Relaxed structures from a DFT study of interstitial F at the Lomer edge dislocation in Si (Fd-3m)

They can include metastable forms and reference structures, such as a clean host or a free molecule. Learned potentials proposed many of the starting structures, and made any amorphous part.

The defect in the dipole's cell (FSi560, charge -1), relaxed in r2SCAN:
561
Lattice="19.118 -19.3038 -1.9265 19.1181 19.3038 1.9234 0 0 15.3992" pbc="T T T"
Si 29.391 -4.647 -0.064
Si 19.206 -17.244 -0.002
Si 21.222 -15.862 -0.003
Si 17.393 -15.84 -0.002
Si 15.894 -11.683 -0.002
Si 19.633 -11.737 -0.003
Si 23.476 -11.727 -0.003
Si 12.128 -11.557 -0.002
Si 25.456 -10.363 -0.004
Si 10.195 -10.292 -0.001
Si 14.051 -10.294 -0.002
Si 17.784 -10.32 -0.002
Si 21.557 -10.342 -0.004
Si 8.28 -6.472 -0.001
Si 12.121 -6.47 -0.002
Si 15.83 -6.308 -0.003
Si 19.532 -6.193 -0.004
Si 23.399 -6.161 -0.005
Si 31.329 -6.084 -0.037
Si 27.363 -6.024 0.007
Si 10.2 -5.237 -0.001
Si 6.498 -5.022 -0.001
Si 13.902 -5.02 -0.002
Si 17.581 -4.813 -0.003
Si 21.394 -4.801 -0.003
Si 25.286 -4.727 -0.005
Si 33.366 -4.746 -0.006
Si 9.008 -1.242 -0.002
Si 11.388 -1.242 -0.001
Si 5.421 -0.761 -0.001
Si 14.967 -0.759 -0.003
Si 1.555 -0.704 -0.002
Si 18.817 -0.699 -0.005
Si 35.93 -0.66 -0.006
Si 22.663 -0.648 -0.014
Si 31.996 -0.539 -0.013
Si 18.865 -18.586 1.926
Si 17.583 -14.484 1.923
Si 21.401 -14.491 1.922
Si 19.535 -13.104 1.922
Si 23.402 -13.13 1.922
Si 15.822 -12.999 1.922
Si 10.198 -9.011 1.924
Si 14.053 -9.009 1.923
Si 17.786 -8.983 1.923
Si 21.557 -8.951 1.921
Si 25.456 -8.928 1.921
Si 29.324 -8.929 1.922
Si 8.266 -7.746 1.924
Si 12.13 -7.745 1.923
Si 15.897 -7.621 1.923
Si 19.631 -7.559 1.921
Si 23.476 -7.562 1.921
Si 27.388 -7.482 1.921
Si 10.2 -3.991 1.924
Si 6.596 -3.722 1.924
Si 13.804 -3.719 1.924
Si 30.146 -3.651 1.921
Si 17.371 -3.458 1.922
Si 21.158 -3.433 1.921
Si 33.611 -3.361 1.922
Si 25.014 -3.346 1.921
Si 8.514 -2.476 1.924
Si 11.884 -2.475 1.925
Si 5.006 -2.095 1.925
Si 15.393 -2.09 1.923
F 28.126 -2.149 1.921
Si 19.163 -2.039 1.923
Si 22.962 -1.991 1.922
Si 35.663 -2.017 1.922
Si 31.785 -1.906 1.922
Si 26.569 -1.616 1.921
Si 7.945 1.9 1.924
Si 12.445 1.9 1.924
Si 3.945 2.026 1.924
Si 16.434 2.029 1.924
Si 20.28 2.064 1.923
Si 24.046 2.147 1.922
Si 34.525 2.101 1.921
Si 27.603 2.496 1.921
Si 30.98 2.462 1.922
Si 10.196 3.117 1.924
Si 6.05 3.348 1.923
Si 14.336 3.352 1.925
Si 18.272 3.448 1.925
Si 22.071 3.495 1.924
Si 25.678 3.735 1.922
Si 32.909 3.707 1.922
Si 29.305 3.994 1.922
Si 8.262 7.489 1.923
Si 12.132 7.487 1.923
Si 16.036 7.571 1.924
Si 19.87 7.574 1.924
Si 23.609 7.629 1.923
Si 27.38 7.748 1.922
Si 10.199 8.93 1.923
Si 14.062 8.932 1.923
Si 17.95 8.964 1.924
Si 21.72 8.989 1.923
Si 25.456 9.012 1.923
Si 23.69 12.994 1.922
Si 16.132 13.132 1.918
Si 19.99 13.109 1.921
Si 18.131 14.498 1.923
Si 21.94 14.49 1.923
Si 19.209 -17.243 3.85
Si 21.223 -15.861 3.848
Si 17.397 -15.837 3.85
Si 15.893 -11.684 3.847
Si 19.633 -11.737 3.847
Si 23.476 -11.727 3.846
Si 12.128 -11.557 3.848
Si 25.456 -10.363 3.846
Si 10.196 -10.292 3.849
Si 14.051 -10.294 3.848
Si 17.784 -10.321 3.847
Si 21.557 -10.342 3.846
Si 8.28 -6.471 3.85
Si 12.121 -6.47 3.849
Si 15.83 -6.308 3.849
Si 19.532 -6.193 3.847
Si 23.399 -6.161 3.846
Si 27.363 -6.024 3.835
Si 10.2 -5.237 3.849
Si 6.498 -5.022 3.849
Si 13.902 -5.02 3.849
Si 17.581 -4.813 3.847
Si 21.394 -4.801 3.846
Si 25.287 -4.727 3.846
Si 9.008 -1.242 3.849
Si 14.967 -0.759 3.849
Si 35.93 -0.66 3.849
Si 7.553 0.549 3.85
Si 12.84 0.551 3.85
Si 3.615 0.673 3.85
Si 16.77 0.677 3.85
Si 28.086 1.249 3.838
Si 30.48 1.212 3.838
Si 10.195 4.577 3.849
Si 6.176 4.746 3.849
Si 25.597 5.032 3.85
Si 33.011 5.015 3.844
Si 29.31 5.24 3.847
Si 8.236 6.042 3.849
Si 23.669 6.318 3.849
Si 27.388 6.474 3.848
Si 31.232 6.471 3.846
Si 21.726 10.324 3.848
Si 25.46 10.295 3.848
Si 14.065 10.364 3.849
Si 17.957 10.352 3.85
Si 16.043 11.737 3.849
Si 19.883 11.745 3.849
Si 23.617 11.683 3.848
Si 12.146 11.814 3.849
Si 22.148 15.845 3.848
Si 18.358 15.863 3.848
Si 20.348 17.254 3.848
Si 31.33 -6.085 3.882
Si 33.366 -4.746 3.85
Si 29.392 -4.648 3.907
Si 11.388 -1.242 3.85
Si 5.421 -0.761 3.85
Si 1.555 -0.704 3.851
Si 18.817 -0.699 3.85
Si 22.662 -0.648 3.858
Si 31.996 -0.539 3.857
Si 26.48 -0.415 3.925
Si 20.62 0.724 3.852
Si 34.117 0.77 3.851
Si 24.409 0.854 3.884
Si 14.211 4.746 3.851
Si 18.098 4.814 3.85
Si 21.902 4.84 3.854
Si 12.155 6.041 3.85
Si 16.105 6.171 3.851
Si 19.956 6.212 3.851
Si 18.856 -18.588 5.773
Si 17.584 -14.482 5.774
Si 21.402 -14.49 5.773
Si 19.536 -13.103 5.773
Si 23.403 -13.129 5.772
Si 15.823 -12.998 5.771
Si 10.199 -9.011 5.774
Si 14.054 -9.01 5.773
Si 17.785 -8.984 5.773
Si 21.557 -8.952 5.771
Si 25.457 -8.926 5.77
Si 29.319 -8.928 5.775
Si 8.267 -7.746 5.775
Si 12.13 -7.746 5.774
Si 15.897 -7.622 5.773
Si 19.63 -7.561 5.772
Si 23.474 -7.563 5.771
Si 27.385 -7.472 5.766
Si 10.199 -3.99 5.774
Si 6.589 -3.72 5.774
Si 13.81 -3.718 5.774
Si 17.389 -3.457 5.772
Si 21.204 -3.434 5.771
Si 25.142 -3.336 5.771
Si 33.48 -3.344 5.772
Si 29.317 -3.093 5.755
Si 8.51 -2.476 5.774
Si 11.887 -2.475 5.775
Si 4.994 -2.095 5.775
Si 15.404 -2.091 5.773
Si 19.192 -2.042 5.773
Si 23.036 -2.008 5.772
Si 35.582 -2.015 5.771
Si 27.017 -1.874 5.756
Si 31.585 -1.896 5.771
Si 7.945 1.9 5.774
Si 12.446 1.9 5.775
Si 3.946 2.027 5.775
Si 16.436 2.028 5.776
Si 20.282 2.063 5.779
Si 34.531 2.103 5.773
Si 24.044 2.152 5.81
Si 27.615 2.486 5.769
Si 30.99 2.46 5.759
Si 10.196 3.117 5.775
Si 6.05 3.348 5.774
Si 14.338 3.351 5.776
Si 18.274 3.447 5.777
Si 22.071 3.498 5.789
Si 25.688 3.729 5.775
Si 32.915 3.709 5.766
Si 29.311 3.991 5.77
Si 8.262 7.489 5.774
Si 12.132 7.487 5.775
Si 16.036 7.571 5.776
Si 19.87 7.575 5.777
Si 23.61 7.629 5.775
Si 27.381 7.748 5.773
Si 10.199 8.93 5.775
Si 14.062 8.932 5.777
Si 17.95 8.965 5.776
Si 21.721 8.99 5.774
Si 25.457 9.012 5.773
Si 23.69 12.995 5.774
Si 16.132 13.133 5.78
Si 19.99 13.109 5.776
Si 18.131 14.499 5.774
Si 21.941 14.49 5.773
Si 19.204 -17.245 7.698
Si 21.221 -15.862 7.697
Si 17.393 -15.84 7.697
Si 15.892 -11.686 7.698
Si 19.633 -11.736 7.697
Si 23.476 -11.726 7.696
Si 12.129 -11.558 7.698
Si 25.456 -10.36 7.696
Si 10.198 -10.292 7.699
Si 14.052 -10.294 7.698
Si 17.783 -10.322 7.698
Si 21.556 -10.342 7.696
Si 8.278 -6.47 7.699
Si 12.12 -6.47 7.699
Si 15.83 -6.308 7.698
Si 19.532 -6.193 7.696
Si 23.396 -6.161 7.695
Si 27.352 -6.024 7.691
Si 31.279 -6.035 7.692
Si 10.199 -5.236 7.699
Si 6.495 -5.021 7.699
Si 13.903 -5.02 7.699
Si 17.583 -4.814 7.697
Si 21.396 -4.805 7.696
Si 25.288 -4.735 7.694
Si 33.341 -4.739 7.697
Si 29.315 -4.561 7.686
Si 9.008 -1.242 7.699
Si 11.39 -1.241 7.699
Si 5.417 -0.762 7.699
Si 14.976 -0.76 7.698
Si 1.547 -0.705 7.7
Si 18.837 -0.702 7.698
Si 22.703 -0.659 7.699
Si 35.911 -0.663 7.697
Si 26.646 -0.536 7.695
Si 31.964 -0.543 7.696
Si 7.551 0.548 7.699
Si 12.845 0.549 7.699
Si 3.61 0.672 7.699
Si 16.781 0.674 7.699
Si 20.647 0.716 7.698
Si 24.508 0.777 7.7
Si 34.101 0.768 7.696
Si 28.112 1.247 7.692
Si 30.497 1.24 7.694
Si 10.195 4.577 7.7
Si 6.176 4.746 7.699
Si 14.212 4.746 7.701
Si 18.1 4.814 7.702
Si 21.903 4.841 7.711
Si 25.604 5.03 7.699
Si 33.012 5.015 7.692
Si 29.313 5.236 7.696
Si 8.236 6.042 7.699
Si 12.156 6.041 7.701
Si 16.105 6.171 7.702
Si 19.957 6.213 7.704
Si 23.674 6.315 7.699
Si 27.392 6.473 7.697
Si 31.234 6.47 7.696
Si 14.079 10.344 7.716
Si 21.728 10.323 7.7
Si 25.461 10.296 7.698
Si 17.959 10.351 7.702
Si 16.045 11.732 7.704
Si 19.885 11.743 7.701
Si 23.618 11.683 7.699
Si 12.165 11.779 7.722
Si 22.126 15.847 7.698
Si 18.302 15.871 7.698
Si 20.318 17.255 7.698
Si 18.855 -18.589 9.622
Si 17.584 -14.483 9.621
Si 21.402 -14.49 9.621
Si 19.536 -13.103 9.621
Si 23.403 -13.129 9.621
Si 15.823 -12.999 9.625
Si 10.198 -9.011 9.623
Si 14.053 -9.009 9.623
Si 17.785 -8.984 9.622
Si 21.556 -8.952 9.621
Si 25.454 -8.925 9.621
Si 29.313 -8.92 9.621
Si 8.266 -7.745 9.624
Si 12.13 -7.745 9.623
Si 15.896 -7.621 9.623
Si 19.63 -7.561 9.621
Si 23.473 -7.563 9.621
Si 27.38 -7.471 9.621
Si 10.199 -3.99 9.624
Si 6.588 -3.719 9.624
Si 13.812 -3.717 9.623
Si 17.393 -3.457 9.621
Si 21.213 -3.434 9.62
Si 25.156 -3.34 9.62
Si 33.466 -3.341 9.622
Si 29.313 -3.107 9.621
Si 8.51 -2.475 9.623
Si 11.888 -2.475 9.624
Si 4.991 -2.095 9.624
Si 15.407 -2.092 9.623
Si 19.198 -2.044 9.623
Si 23.05 -2.013 9.621
Si 35.574 -2.017 9.621
Si 27.048 -1.887 9.621
Si 31.571 -1.894 9.621
Si 7.944 1.899 9.623
Si 12.449 1.899 9.624
Si 3.944 2.026 9.624
Si 16.443 2.025 9.624
Si 20.295 2.056 9.622
Si 24.087 2.108 9.623
Si 34.524 2.101 9.621
Si 27.616 2.479 9.621
Si 30.997 2.473 9.622
Si 10.197 3.115 9.624
Si 6.049 3.347 9.623
Si 14.341 3.349 9.625
Si 18.284 3.441 9.623
Si 22.098 3.471 9.623
Si 25.693 3.723 9.621
Si 32.92 3.718 9.621
Si 29.309 3.989 9.621
Si 8.26 7.489 9.625
Si 12.13 7.488 9.626
Si 16.04 7.565 9.632
Si 19.868 7.579 9.625
Si 23.613 7.629 9.623
Si 27.384 7.748 9.622
Si 10.195 8.931 9.625
Si 14.067 8.923 9.635
Si 17.949 8.965 9.626
Si 21.723 8.988 9.624
Si 25.46 9.011 9.623
Si 23.685 12.997 9.623
Si 16.115 13.139 9.624
Si 19.98 13.113 9.624
Si 18.116 14.501 9.623
Si 21.933 14.491 9.623
Si 19.208 -17.243 11.545
Si 21.223 -15.861 11.545
Si 17.397 -15.837 11.545
Si 15.893 -11.684 11.549
Si 19.632 -11.737 11.547
Si 23.476 -11.727 11.546
Si 12.128 -11.558 11.547
Si 25.456 -10.361 11.546
Si 10.196 -10.292 11.548
Si 14.051 -10.294 11.547
Si 17.783 -10.321 11.548
Si 21.556 -10.343 11.546
Si 8.278 -6.47 11.549
Si 12.12 -6.47 11.548
Si 15.83 -6.308 11.547
Si 19.533 -6.193 11.545
Si 23.396 -6.161 11.545
Si 27.352 -6.024 11.55
Si 10.198 -5.236 11.549
Si 6.495 -5.021 11.548
Si 13.903 -5.02 11.548
Si 17.583 -4.813 11.546
Si 21.396 -4.805 11.546
Si 25.288 -4.735 11.546
Si 33.341 -4.739 11.547
Si 9.008 -1.242 11.548
Si 11.39 -1.241 11.549
Si 5.417 -0.762 11.549
Si 14.976 -0.76 11.547
Si 1.546 -0.706 11.548
Si 18.838 -0.702 11.546
Si 22.703 -0.659 11.543
Si 35.91 -0.663 11.545
Si 26.647 -0.536 11.547
Si 31.964 -0.543 11.546
Si 7.551 0.548 11.548
Si 12.845 0.549 11.549
Si 3.61 0.672 11.549
Si 16.782 0.674 11.549
Si 20.647 0.716 11.547
Si 24.508 0.776 11.545
Si 34.101 0.768 11.546
Si 28.112 1.247 11.549
Si 30.496 1.24 11.549
Si 10.194 4.576 11.548
Si 6.174 4.745 11.548
Si 14.212 4.744 11.549
Si 18.105 4.807 11.547
Si 21.904 4.841 11.536
Si 25.605 5.029 11.544
Si 29.313 5.235 11.547
Si 8.234 6.039 11.548
Si 12.155 6.039 11.549
Si 16.112 6.16 11.549
Si 19.958 6.211 11.543
Si 23.675 6.314 11.546
Si 27.393 6.472 11.546
Si 31.234 6.47 11.546
Si 21.724 10.325 11.547
Si 25.46 10.296 11.547
Si 14.058 10.371 11.549
Si 17.953 10.354 11.549
Si 16.037 11.738 11.549
Si 19.88 11.746 11.548
Si 23.616 11.684 11.547
Si 12.131 11.829 11.548
Si 22.123 15.847 11.548
Si 18.296 15.871 11.548
Si 20.313 17.254 11.547
Si 31.279 -6.035 11.552
Si 29.314 -4.561 11.556
Si 33.013 5.014 11.551
Si 24.043 2.152 13.434
Si 18.865 -18.586 13.469
Si 17.583 -14.484 13.472
Si 21.401 -14.491 13.471
Si 19.535 -13.104 13.472
Si 23.402 -13.13 13.471
Si 15.822 -12.999 13.474
Si 10.198 -9.011 13.473
Si 14.053 -9.009 13.472
Si 17.786 -8.983 13.472
Si 21.557 -8.952 13.47
Si 25.457 -8.927 13.472
Si 29.319 -8.928 13.468
Si 8.266 -7.746 13.473
Si 12.13 -7.746 13.473
Si 15.896 -7.622 13.472
Si 19.631 -7.56 13.471
Si 23.474 -7.564 13.47
Si 27.385 -7.473 13.475
Si 10.199 -3.99 13.473
Si 6.589 -3.72 13.473
Si 13.81 -3.717 13.473
Si 17.39 -3.457 13.471
Si 21.205 -3.434 13.469
Si 25.141 -3.336 13.468
Si 33.48 -3.344 13.472
Si 29.317 -3.093 13.487
Si 8.51 -2.476 13.473
Si 11.887 -2.475 13.474
Si 4.994 -2.095 13.474
Si 15.404 -2.091 13.472
Si 19.192 -2.042 13.472
Si 23.037 -2.008 13.47
Si 35.582 -2.015 13.471
Si 27.017 -1.874 13.487
Si 31.585 -1.896 13.472
Si 7.945 1.899 13.473
Si 12.446 1.899 13.473
Si 3.945 2.026 13.473
Si 16.437 2.027 13.472
Si 20.284 2.061 13.468
Si 34.531 2.103 13.468
Si 27.615 2.486 13.473
Si 30.99 2.46 13.485
Si 10.196 3.116 13.473
Si 6.05 3.347 13.473
Si 14.338 3.35 13.474
Si 18.276 3.444 13.474
Si 22.071 3.497 13.458
Si 25.688 3.728 13.469
Si 32.915 3.709 13.477
Si 29.311 3.99 13.473
Si 8.26 7.488 13.471
Si 12.13 7.487 13.472
Si 16.04 7.564 13.467
Si 19.871 7.573 13.47
Si 23.61 7.628 13.469
Si 27.381 7.748 13.471
Si 10.195 8.931 13.471
Si 14.068 8.923 13.462
Si 17.951 8.962 13.471
Si 21.721 8.988 13.47
Si 25.457 9.011 13.471
Si 23.685 12.996 13.472
Si 16.115 13.139 13.473
Si 19.98 13.112 13.473
Si 18.116 14.5 13.473
Si 21.933 14.49 13.473
Si 26.479 -0.415 15.317
Si 7.553 0.549 15.398
Si 12.84 0.551 15.398
Si 3.614 0.673 15.398
Si 16.77 0.677 15.398
Si 20.622 0.723 15.394
Si 34.117 0.77 15.391
Si 24.408 0.854 15.36
Si 28.086 1.249 15.404
Si 30.48 1.212 15.406
Si 10.195 4.577 15.398
Si 6.175 4.746 15.397
Si 14.211 4.746 15.398
Si 18.098 4.814 15.398
Si 21.902 4.84 15.393
Si 25.597 5.032 15.393
Si 33.011 5.015 15.399
Si 29.31 5.24 15.396
Si 8.236 6.042 15.397
Si 12.155 6.041 15.398
Si 16.104 6.171 15.398
Si 19.956 6.212 15.396
Si 23.669 6.318 15.395
Si 27.387 6.473 15.396
Si 31.232 6.471 15.396
Si 14.079 10.344 15.382
Si 17.961 10.349 15.396
Si 21.728 10.322 15.396
Si 25.461 10.295 15.396
Si 16.046 11.73 15.393
Si 19.885 11.743 15.396
Si 23.618 11.682 15.396
Si 12.165 11.779 15.375
Si 22.126 15.847 15.397
Si 18.302 15.871 15.398
Si 20.318 17.255 15.397
